Relaxed structures from a DFT study of V on Cu's site at the top of the slip by 1/2[1-10] on (110) in Cu (Fm-3m)

They can include metastable forms and reference structures, such as a clean host or a free molecule. Learned potentials proposed many of the starting structures, and made any amorphous part.

A guest at one site (Cu135V, net moment 2.5 μB), relaxed in r2SCAN with the slip held:
136
Lattice="5.0568 -7.1514 0 5.0568 7.1514 0 0 -1.7878 21.5596" pbc="T T T"
Cu 3.764 -5.363 0.715
V 6.321 -5.364 0.716
Cu 1.264 -1.772 0.713
Cu 3.793 -1.788 0.715
Cu 6.321 -1.804 0.716
Cu 8.849 -1.788 0.715
Cu 3.821 1.788 0.715
Cu 6.321 1.788 0.714
Cu 5.04 -7.173 1.997
Cu 2.522 -3.568 1.98
Cu 5.04 -3.555 1.999
Cu 7.602 -3.555 1.999
Cu 2.545 -0.022 1.997
Cu 5.063 -0.007 1.983
Cu 7.579 -0.007 1.983
Cu 5.063 3.584 1.98
Cu 3.796 -5.364 3.243
Cu 3.789 1.788 3.243
Cu 6.321 1.789 3.244
Cu 6.321 -5.364 3.28
Cu 1.264 -1.793 3.256
Cu 3.793 -1.787 3.269
Cu 6.321 -1.783 3.257
Cu 8.849 -1.787 3.269
Cu 5.06 -7.15 4.521
Cu 2.53 -3.577 4.508
Cu 5.06 -3.577 4.521
Cu 7.582 -3.577 4.521
Cu 2.525 0.001 4.521
Cu 5.056 0.002 4.511
Cu 7.586 0.002 4.511
Cu 5.055 3.575 4.508
Cu 3.794 -5.364 5.777
Cu 6.321 -5.364 5.807
Cu 1.264 -1.791 5.784
Cu 3.793 -1.788 5.784
Cu 6.321 -1.785 5.785
Cu 8.849 -1.788 5.784
Cu 3.791 1.788 5.777
Cu 6.321 1.789 5.773
Cu 5.056 -7.153 7.028
Cu 2.528 -3.579 7.023
Cu 5.055 -3.575 7.028
Cu 7.587 -3.575 7.028
Cu 2.53 -0.001 7.028
Cu 5.058 0.004 7.026
Cu 7.584 0.004 7.026
Cu 5.057 3.572 7.023
Cu 3.793 -5.364 8.335
Cu 6.321 -5.364 8.346
Cu 1.264 -1.789 8.336
Cu 3.793 -1.787 8.334
Cu 6.321 -1.787 8.336
Cu 8.849 -1.787 8.334
Cu 3.793 1.787 8.335
Cu 6.321 1.788 8.333
Cu 5.056 -7.152 9.488
Cu 2.53 -3.575 9.486
Cu 5.056 -3.575 9.489
Cu 7.586 -3.575 9.489
Cu 2.529 0 9.488
Cu 5.056 -0.001 9.489
Cu 7.586 -0.001 9.489
Cu 5.056 3.576 9.486
Cu 5.058 -5.363 10.978
Cu 2.528 -1.789 10.976
Cu 5.058 -1.788 10.976
Cu 7.584 -1.788 10.976
Cu 2.527 1.788 10.978
Cu 5.057 1.788 10.973
Cu 7.585 1.788 10.973
Cu 5.057 5.363 10.976
Cu 3.793 -3.576 12.128
Cu 6.321 -3.575 12.13
Cu 1.264 0 12.122
Cu 3.792 0 12.127
Cu 6.321 0 12.133
Cu 8.85 0 12.127
Cu 3.793 3.576 12.128
Cu 6.321 3.575 12.128
Cu 5.057 -5.363 13.439
Cu 2.528 -1.788 13.437
Cu 5.056 -1.788 13.439
Cu 7.586 -1.788 13.439
Cu 2.528 1.788 13.439
Cu 5.056 1.788 13.436
Cu 7.586 1.788 13.436
Cu 5.057 5.363 13.437
Cu 3.792 -3.576 14.681
Cu 6.321 -3.574 14.681
Cu 1.264 0 14.672
Cu 3.792 0 14.68
Cu 6.321 0 14.684
Cu 8.85 0 14.68
Cu 3.793 3.575 14.681
Cu 6.321 3.575 14.681
Cu 5.056 -5.362 15.948
Cu 2.53 -1.789 15.947
Cu 2.529 1.789 15.948
Cu 5.058 1.785 15.95
Cu 7.584 1.785 15.95
Cu 5.055 5.362 15.947
Cu 5.057 -1.785 15.952
Cu 7.585 -1.785 15.952
Cu 3.792 -3.575 17.206
Cu 6.321 -3.573 17.207
Cu 1.264 0 17.184
Cu 3.792 0 17.212
Cu 6.321 -0.001 17.217
Cu 8.85 0 17.212
Cu 3.793 3.576 17.206
Cu 6.321 3.573 17.206
Cu 5.06 -5.365 18.466
Cu 2.525 -1.787 18.465
Cu 5.055 -1.786 18.478
Cu 7.587 -1.786 18.478
Cu 2.525 1.787 18.466
Cu 5.056 1.786 18.475
Cu 7.586 1.786 18.475
Cu 5.06 5.365 18.465
Cu 3.792 -3.576 19.722
Cu 6.321 -3.571 19.734
Cu 1.264 0.001 19.71
Cu 3.789 0 19.747
Cu 6.321 -0.001 19.746
Cu 8.853 0 19.747
Cu 3.793 3.575 19.722
Cu 6.321 3.571 19.733
Cu 5.04 -5.342 20.993
Cu 2.545 -1.808 20.991
Cu 5.063 -1.796 21.009
Cu 7.579 -1.796 21.009
Cu 2.545 1.809 20.993
Cu 5.063 1.795 21.006
Cu 7.579 1.795 21.006
Cu 5.04 5.343 20.991

A guest at one site (Cu135V, net moment 2.6 μB), relaxed in r2SCAN with the slip held:
136
Lattice="5.0568 -7.1514 0 5.0568 7.1514 0 0 -1.7878 21.5596" pbc="T T T"
Cu 3.793 -5.364 0.714
Cu 6.321 -5.364 0.714
Cu 1.264 -1.788 0.711
Cu 3.792 -1.788 0.711
Cu 6.321 -1.788 0.711
Cu 8.849 -1.788 0.711
Cu 3.792 1.789 0.709
Cu 6.321 1.789 0.709
Cu 5.057 -7.152 1.969
Cu 2.529 -3.576 1.973
Cu 5.057 -3.576 1.972
Cu 7.585 -3.576 1.973
Cu 2.528 0 1.971
Cu 5.057 0 1.972
Cu 7.586 0 1.971
Cu 5.057 3.576 1.97
Cu 3.792 -5.364 3.237
Cu 6.321 -5.364 3.237
Cu 1.265 -1.788 3.235
Cu 3.793 -1.786 3.235
Cu 6.32 -1.786 3.235
Cu 8.848 -1.788 3.235
Cu 3.794 1.787 3.233
Cu 6.32 1.787 3.233
Cu 5.057 -7.152 4.486
Cu 2.528 -3.575 4.493
Cu 5.057 -3.576 4.491
Cu 7.585 -3.575 4.493
Cu 2.53 0 4.494
Cu 5.057 -0.001 4.496
Cu 7.584 0 4.494
Cu 5.057 3.576 4.489
Cu 3.795 -5.369 5.757
Cu 6.318 -5.369 5.757
Cu 1.262 -1.782 5.756
Cu 3.792 -1.79 5.761
Cu 6.321 -1.79 5.761
Cu 8.852 -1.782 5.756
Cu 3.793 1.79 5.759
Cu 6.32 1.79 5.759
Cu 5.057 -7.151 7.024
Cu 2.529 -3.576 6.998
Cu 5.057 -3.587 7
Cu 7.585 -3.576 6.998
Cu 2.529 0 7.003
Cu 5.057 0 7.007
Cu 7.584 0 7.003
Cu 5.057 3.587 6.996
Cu 3.775 -5.365 8.311
Cu 6.338 -5.365 8.311
Cu 1.281 -1.785 8.305
Cu 3.805 -1.809 8.309
Cu 6.308 -1.809 8.309
Cu 8.833 -1.785 8.305
Cu 3.805 1.808 8.307
Cu 6.309 1.808 8.307
Cu 2.604 -0.001 9.45
Cu 7.51 -0.001 9.45
Cu 2.527 -3.574 9.481
Cu 5.057 -3.606 9.466
Cu 7.586 -3.574 9.481
Cu 5.057 0 9.463
Cu 5.057 3.607 9.461
V 5.057 -7.153 9.632
Cu 5.057 -1.794 10.95
Cu 5.057 1.796 10.946
Cu 2.47 -1.772 10.961
Cu 7.644 -1.772 10.961
Cu 2.47 1.773 10.959
Cu 7.644 1.773 10.959
Cu 5.057 -5.265 11.086
Cu 5.057 5.261 11.088
Cu 3.786 0.001 12.108
Cu 6.328 0.001 12.108
Cu 3.772 -3.523 12.163
Cu 6.341 -3.523 12.163
Cu 1.242 -0.001 12.165
Cu 8.872 -0.001 12.165
Cu 3.77 3.522 12.163
Cu 6.344 3.522 12.163
Cu 2.516 -1.776 13.448
Cu 5.057 -1.767 13.437
Cu 7.597 -1.776 13.448
Cu 2.515 1.776 13.447
Cu 5.057 1.768 13.434
Cu 7.599 1.776 13.447
Cu 5.057 -5.345 13.491
Cu 5.057 5.345 13.492
Cu 3.792 -3.563 14.7
Cu 6.322 -3.563 14.7
Cu 1.26 0 14.716
Cu 3.788 0 14.685
Cu 6.326 0 14.685
Cu 8.854 0 14.716
Cu 3.791 3.562 14.7
Cu 6.322 3.562 14.7
Cu 5.057 -5.357 15.979
Cu 2.525 -1.787 15.962
Cu 5.057 -1.779 15.961
Cu 7.589 -1.787 15.962
Cu 2.524 1.787 15.962
Cu 5.057 1.779 15.958
Cu 7.589 1.787 15.962
Cu 5.057 5.357 15.978
Cu 3.792 -3.57 17.224
Cu 6.321 -3.57 17.224
Cu 1.264 0 17.233
Cu 3.789 0 17.218
Cu 6.324 0 17.218
Cu 8.85 0 17.233
Cu 3.792 3.571 17.223
Cu 6.321 3.571 17.223
Cu 5.057 -5.361 18.489
Cu 2.526 -1.789 18.485
Cu 5.057 -1.785 18.485
Cu 7.587 -1.789 18.485
Cu 2.527 1.789 18.485
Cu 5.057 1.785 18.482
Cu 7.587 1.789 18.485
Cu 5.057 5.361 18.488
Cu 3.793 -3.574 19.748
Cu 6.321 -3.574 19.748
Cu 3.792 0 19.744
Cu 6.321 0 19.744
Cu 3.793 3.574 19.748
Cu 6.321 3.574 19.748
Cu 1.263 0 19.753
Cu 8.85 0 19.753
Cu 5.057 -5.362 21.01
Cu 2.528 -1.788 21.008
Cu 5.057 -1.787 21.01
Cu 7.586 -1.788 21.008
Cu 2.528 1.788 21.008
Cu 5.057 1.787 21.007
Cu 7.586 1.788 21.008
Cu 5.057 5.362 21.008

A guest at one site (Cu135V, net moment 2.6 μB), relaxed in r2SCAN with the slip held:
136
Lattice="5.0568 -7.1514 0 5.0568 7.1514 0 0 -1.7878 21.5596" pbc="T T T"
Cu 3.793 -5.363 0.71
Cu 6.321 -5.363 0.702
Cu 1.264 -1.788 0.709
Cu 3.792 -1.788 0.71
Cu 6.321 -1.787 0.709
Cu 8.85 -1.788 0.71
Cu 3.792 1.788 0.71
Cu 6.321 1.788 0.712
Cu 5.056 -7.151 1.972
Cu 2.527 -3.578 1.973
Cu 5.056 -3.575 1.973
Cu 7.586 -3.575 1.973
Cu 2.53 0 1.972
Cu 5.057 0.002 1.975
Cu 7.585 0.002 1.975
Cu 5.058 3.573 1.973
Cu 3.794 -5.363 3.241
Cu 6.321 -5.363 3.219
Cu 1.264 -1.788 3.234
Cu 3.792 -1.788 3.232
Cu 6.321 -1.787 3.235
Cu 8.85 -1.788 3.232
Cu 3.791 1.788 3.241
Cu 6.321 1.787 3.24
Cu 5.06 -7.148 4.492
Cu 2.528 -3.578 4.496
Cu 5.06 -3.579 4.493
Cu 7.582 -3.579 4.493
Cu 2.525 0.004 4.492
Cu 5.055 0.002 4.498
Cu 7.587 0.002 4.498
Cu 5.057 3.574 4.496
Cu 3.792 -1.788 5.743
Cu 8.849 -1.788 5.743
Cu 3.795 -5.363 5.778
Cu 6.321 -5.363 5.754
Cu 1.264 -1.788 5.759
Cu 6.321 -1.787 5.762
Cu 3.79 1.788 5.778
Cu 6.321 1.787 5.766
Cu 5.044 -7.159 7.008
Cu 2.523 -3.572 7.008
Cu 5.044 -3.567 7.011
Cu 7.598 -3.567 7.011
Cu 2.541 -0.008 7.008
Cu 5.062 -0.005 7.011
Cu 7.58 -0.005 7.011
Cu 5.062 3.579 7.008
Cu 1.264 -1.759 8.314
Cu 3.793 -1.788 8.291
Cu 6.321 -1.818 8.319
Cu 8.849 -1.788 8.291
Cu 6.321 1.788 8.314
Cu 3.768 -5.363 8.35
V 6.321 -5.363 8.378
Cu 3.818 1.788 8.35
Cu 4.997 -7.2 9.514
Cu 2.503 -3.558 9.47
Cu 4.997 -3.529 9.518
Cu 7.645 -3.529 9.518
Cu 2.588 -0.048 9.514
Cu 5.081 -0.016 9.474
Cu 7.561 -0.016 9.474
Cu 5.082 3.594 9.47
Cu 5.069 -5.366 10.961
Cu 2.53 -1.818 11.014
Cu 5.056 -1.758 11.016
Cu 7.586 -1.758 11.016
Cu 2.516 1.786 10.961
Cu 5.046 1.789 10.96
Cu 7.596 1.789 10.96
Cu 5.055 5.334 11.014
Cu 3.803 -3.586 12.145
Cu 6.321 -3.573 12.127
Cu 1.264 -0.004 12.129
Cu 3.784 0.01 12.146
Cu 6.321 0.023 12.149
Cu 8.858 0.01 12.146
Cu 3.783 3.566 12.145
Cu 6.321 3.554 12.147
Cu 5.062 -5.363 13.445
Cu 2.523 1.788 13.445
Cu 5.052 1.788 13.444
Cu 7.59 1.788 13.444
Cu 2.526 -1.79 13.458
Cu 5.06 -1.786 13.458
Cu 7.582 -1.786 13.458
Cu 5.059 5.361 13.458
Cu 3.795 -3.577 14.693
Cu 6.321 -3.578 14.691
Cu 1.264 0.002 14.69
Cu 3.791 0.002 14.693
Cu 6.321 0.005 14.699
Cu 8.851 0.002 14.693
Cu 3.791 3.574 14.693
Cu 6.321 3.57 14.695
Cu 5.056 -5.364 15.962
Cu 2.528 -1.788 15.962
Cu 5.057 -1.787 15.963
Cu 7.585 -1.787 15.963
Cu 2.529 1.788 15.962
Cu 5.055 1.788 15.961
Cu 7.587 1.788 15.961
Cu 5.057 5.363 15.962
Cu 3.793 -3.575 17.22
Cu 6.321 -3.576 17.216
Cu 1.264 0 17.215
Cu 3.792 0 17.219
Cu 6.321 0 17.224
Cu 8.85 0 17.219
Cu 3.792 3.576 17.22
Cu 6.321 3.575 17.219
Cu 5.057 -5.363 18.484
Cu 2.528 -1.788 18.483
Cu 5.057 -1.788 18.484
Cu 7.585 -1.788 18.484
Cu 2.528 1.788 18.484
Cu 5.057 1.788 18.482
Cu 7.585 1.788 18.482
Cu 5.057 5.364 18.483
Cu 3.792 -3.576 19.745
Cu 6.321 -3.575 19.744
Cu 1.264 0 19.739
Cu 3.792 0 19.744
Cu 6.321 -0.001 19.749
Cu 8.85 0 19.744
Cu 3.793 3.576 19.745
Cu 6.321 3.576 19.744
Cu 5.057 -5.363 21.009
Cu 2.528 -1.788 21.008
Cu 5.056 -1.788 21.009
Cu 7.586 -1.788 21.009
Cu 2.528 1.788 21.009
Cu 5.057 1.788 21.007
Cu 7.585 1.788 21.007
Cu 5.057 5.363 21.008

A guest at one site (Cu135V, net moment 2.5 μB), relaxed in r2SCAN with the slip held:
136
Lattice="5.0568 -7.1514 0 5.0568 7.1514 0 0 -1.7878 21.5596" pbc="T T T"
Cu 3.791 -5.362 0.706
Cu 6.322 -5.362 0.706
Cu 1.266 -1.789 0.705
Cu 3.792 -1.785 0.711
Cu 6.321 -1.785 0.711
Cu 8.848 -1.789 0.705
Cu 3.793 1.784 0.709
Cu 6.32 1.784 0.709
Cu 5.057 -7.151 1.946
Cu 2.528 -3.575 1.969
Cu 5.057 -3.573 1.97
Cu 7.586 -3.575 1.969
Cu 2.528 0 1.975
Cu 5.057 -0.001 1.979
Cu 7.586 0 1.975
Cu 5.057 3.573 1.968
Cu 3.796 -5.365 3.227
Cu 6.317 -5.365 3.227
Cu 1.261 -1.786 3.226
Cu 3.791 -1.787 3.241
Cu 6.323 -1.787 3.241
Cu 8.853 -1.786 3.226
Cu 3.792 1.786 3.238
Cu 6.322 1.786 3.238
Cu 5.057 -7.15 4.469
Cu 2.528 -3.576 4.483
Cu 5.057 -3.572 4.493
Cu 7.585 -3.576 4.483
Cu 2.525 0 4.505
Cu 5.057 -0.001 4.506
Cu 7.588 0 4.505
Cu 5.057 3.572 4.491
Cu 3.775 -5.342 5.755
Cu 6.339 -5.342 5.755
Cu 1.281 -1.808 5.752
Cu 3.8 -1.798 5.773
Cu 6.314 -1.798 5.773
Cu 8.832 -1.808 5.752
Cu 3.799 1.797 5.77
Cu 6.314 1.797 5.77
V 5.057 -7.151 7.033
Cu 2.528 -3.576 7.027
Cu 5.057 -3.596 7.021
Cu 7.585 -3.576 7.027
Cu 2.556 0 7.015
Cu 5.057 0 7.018
Cu 7.557 0 7.015
Cu 5.057 3.596 7.017
Cu 3.796 -1.794 8.33
Cu 6.318 -1.794 8.33
Cu 3.796 1.795 8.329
Cu 6.318 1.795 8.329
Cu 3.781 -5.348 8.356
Cu 6.333 -5.348 8.356
Cu 1.277 -1.805 8.351
Cu 8.836 -1.805 8.351
Cu 5.057 -7.153 9.543
Cu 2.528 -3.575 9.516
Cu 5.057 -3.566 9.492
Cu 7.585 -3.575 9.516
Cu 2.53 0 9.479
Cu 5.057 0 9.482
Cu 7.584 0 9.479
Cu 5.057 3.568 9.488
Cu 5.057 -5.347 10.988
Cu 2.529 -1.777 10.987
Cu 5.057 -1.783 10.981
Cu 7.585 -1.777 10.987
Cu 2.528 1.777 10.986
Cu 5.057 1.785 10.979
Cu 7.585 1.777 10.986
Cu 5.057 5.346 10.99
Cu 3.792 -3.572 12.138
Cu 6.322 -3.572 12.138
Cu 1.257 0 12.143
Cu 3.793 0 12.138
Cu 6.32 0 12.138
Cu 8.856 0 12.143
Cu 3.79 3.572 12.138
Cu 6.323 3.572 12.138
Cu 5.057 -5.362 13.449
Cu 2.527 -1.787 13.446
Cu 5.057 -1.786 13.448
Cu 7.587 -1.787 13.446
Cu 2.526 1.787 13.446
Cu 5.057 1.786 13.445
Cu 7.587 1.787 13.446
Cu 5.057 5.362 13.448
Cu 3.792 -3.574 14.691
Cu 6.321 -3.574 14.691
Cu 1.265 0 14.696
Cu 3.791 0 14.689
Cu 6.322 0 14.689
Cu 8.848 0 14.696
Cu 3.792 3.575 14.69
Cu 6.321 3.575 14.69
Cu 5.057 -5.363 15.957
Cu 2.528 -1.788 15.959
Cu 5.057 -1.788 15.959
Cu 7.586 -1.788 15.959
Cu 2.528 1.789 15.959
Cu 5.057 1.787 15.956
Cu 7.585 1.789 15.959
Cu 5.057 5.363 15.955
Cu 3.793 -3.575 17.218
Cu 6.32 -3.575 17.218
Cu 1.264 0.001 17.22
Cu 3.793 0 17.215
Cu 6.321 0 17.215
Cu 8.85 0.001 17.22
Cu 3.793 3.575 17.216
Cu 6.321 3.575 17.216
Cu 5.057 -5.363 18.48
Cu 2.528 -1.788 18.479
Cu 5.057 -1.788 18.484
Cu 7.586 -1.788 18.479
Cu 2.528 1.788 18.48
Cu 5.057 1.787 18.479
Cu 7.585 1.788 18.48
Cu 5.057 5.363 18.474
Cu 3.791 -3.576 19.744
Cu 6.322 -3.576 19.744
Cu 1.264 0 19.744
Cu 3.792 0 19.742
Cu 6.322 0 19.742
Cu 8.85 0 19.744
Cu 3.793 3.575 19.742
Cu 6.32 3.575 19.742
Cu 5.057 -5.361 21.005
Cu 2.527 -1.787 21.005
Cu 5.057 -1.788 21.008
Cu 7.586 -1.787 21.005
Cu 2.529 1.787 21.006
Cu 5.057 1.786 21.005
Cu 7.585 1.787 21.006
Cu 5.057 5.363 20.996

A guest at one site (Cu135V, net moment 2.6 μB), relaxed in r2SCAN with the slip held:
136
Lattice="5.0568 -7.1514 0 5.0568 7.1514 0 0 -1.7878 21.5596" pbc="T T T"
Cu 3.776 -5.386 0.733
Cu 6.338 -5.386 0.733
Cu 1.258 -1.78 0.716
Cu 3.776 -1.767 0.735
Cu 6.337 -1.767 0.735
Cu 8.856 -1.78 0.716
Cu 3.799 1.781 0.718
Cu 6.315 1.781 0.718
Cu 5.057 -7.156 1.99
Cu 2.533 -3.576 1.978
Cu 5.057 -3.577 2.015
Cu 7.581 -3.576 1.978
Cu 2.529 0 2.003
Cu 5.057 0.005 1.992
Cu 7.585 0 2.003
Cu 5.057 3.576 1.979
Cu 1.266 -1.789 3.248
Cu 8.847 -1.789 3.248
Cu 3.796 -5.362 3.261
Cu 6.317 -5.362 3.261
Cu 3.796 -1.789 3.261
Cu 6.318 -1.789 3.261
Cu 3.792 1.79 3.251
Cu 6.322 1.79 3.251
Cu 5.057 -7.154 4.514
Cu 2.529 -3.576 4.509
Cu 5.057 -3.576 4.536
Cu 7.584 -3.576 4.509
Cu 2.529 0 4.515
Cu 5.057 0.003 4.515
Cu 7.585 0 4.515
Cu 5.057 3.577 4.505
Cu 3.792 -5.365 5.782
Cu 6.322 -5.365 5.782
Cu 1.264 -1.791 5.778
Cu 3.791 -1.787 5.783
Cu 6.322 -1.787 5.783
Cu 8.849 -1.791 5.778
Cu 3.794 1.791 5.78
Cu 6.32 1.791 5.78
Cu 5.057 -7.153 7.025
Cu 2.529 -3.576 7.026
Cu 5.057 -3.575 7.034
Cu 7.584 -3.576 7.026
Cu 2.528 0 7.025
Cu 5.057 0.002 7.026
Cu 7.585 0 7.025
Cu 5.057 3.575 7.022
Cu 3.794 -5.363 8.333
Cu 6.32 -5.363 8.333
Cu 1.265 -1.789 8.332
Cu 3.793 -1.787 8.334
Cu 6.32 -1.787 8.334
Cu 8.849 -1.789 8.332
Cu 3.792 1.788 8.334
Cu 6.322 1.788 8.334
Cu 5.057 -7.154 9.486
Cu 2.529 -3.575 9.488
Cu 5.057 -3.574 9.493
Cu 7.585 -3.575 9.488
Cu 2.527 -0.001 9.486
Cu 5.057 0.002 9.489
Cu 7.586 -0.001 9.486
Cu 5.057 3.574 9.483
Cu 5.057 -5.365 10.967
Cu 2.529 -1.787 10.974
Cu 5.057 -1.785 10.974
Cu 7.584 -1.787 10.974
Cu 2.528 1.787 10.972
Cu 5.057 1.789 10.977
Cu 7.585 1.787 10.972
Cu 5.057 5.361 10.972
Cu 3.794 -3.576 12.127
Cu 6.32 -3.576 12.127
Cu 1.263 -0.001 12.126
Cu 3.792 0.001 12.128
Cu 6.322 0.001 12.128
Cu 8.85 -0.001 12.126
Cu 3.792 3.576 12.127
Cu 6.322 3.576 12.127
Cu 5.057 -5.364 13.426
Cu 2.528 -1.788 13.436
Cu 5.057 -1.786 13.435
Cu 7.585 -1.788 13.436
Cu 2.527 1.788 13.434
Cu 5.057 1.788 13.438
Cu 7.586 1.788 13.434
Cu 5.057 5.362 13.434
Cu 3.792 -3.575 14.678
Cu 6.322 -3.575 14.678
Cu 1.266 -0.001 14.677
Cu 3.793 0.003 14.682
Cu 6.321 0.003 14.682
Cu 8.848 -0.001 14.677
Cu 3.794 3.573 14.68
Cu 6.32 3.573 14.68
Cu 5.057 -5.363 15.924
Cu 2.528 -1.788 15.945
Cu 5.057 -1.785 15.946
Cu 7.585 -1.788 15.945
Cu 5.057 5.361 15.945
Cu 2.527 1.788 15.951
Cu 5.057 1.787 15.956
Cu 7.586 1.788 15.951
Cu 3.796 -3.577 17.199
Cu 6.317 -3.577 17.199
Cu 1.261 0.002 17.199
Cu 3.791 0.001 17.212
Cu 6.323 0.001 17.212
Cu 8.853 0.002 17.199
Cu 3.792 3.574 17.21
Cu 6.322 3.574 17.21
Cu 5.057 -5.362 18.445
Cu 2.528 -1.788 18.457
Cu 5.057 -1.783 18.47
Cu 7.586 -1.788 18.457
Cu 2.524 1.788 18.482
Cu 5.057 1.787 18.482
Cu 7.59 1.788 18.482
Cu 5.057 5.359 18.468
Cu 3.776 -3.554 19.727
Cu 6.338 -3.554 19.727
Cu 1.281 -0.021 19.725
Cu 3.799 -0.008 19.744
Cu 6.315 -0.008 19.744
Cu 8.833 -0.021 19.725
Cu 3.799 3.582 19.742
Cu 6.315 3.582 19.742
V 5.057 -5.364 21.01
Cu 2.528 -1.788 21.01
Cu 5.057 -1.803 21.012
Cu 7.585 -1.788 21.01
Cu 2.556 1.788 21.01
Cu 5.057 1.788 21.01
Cu 7.557 1.788 21.01
Cu 5.057 5.379 21.008
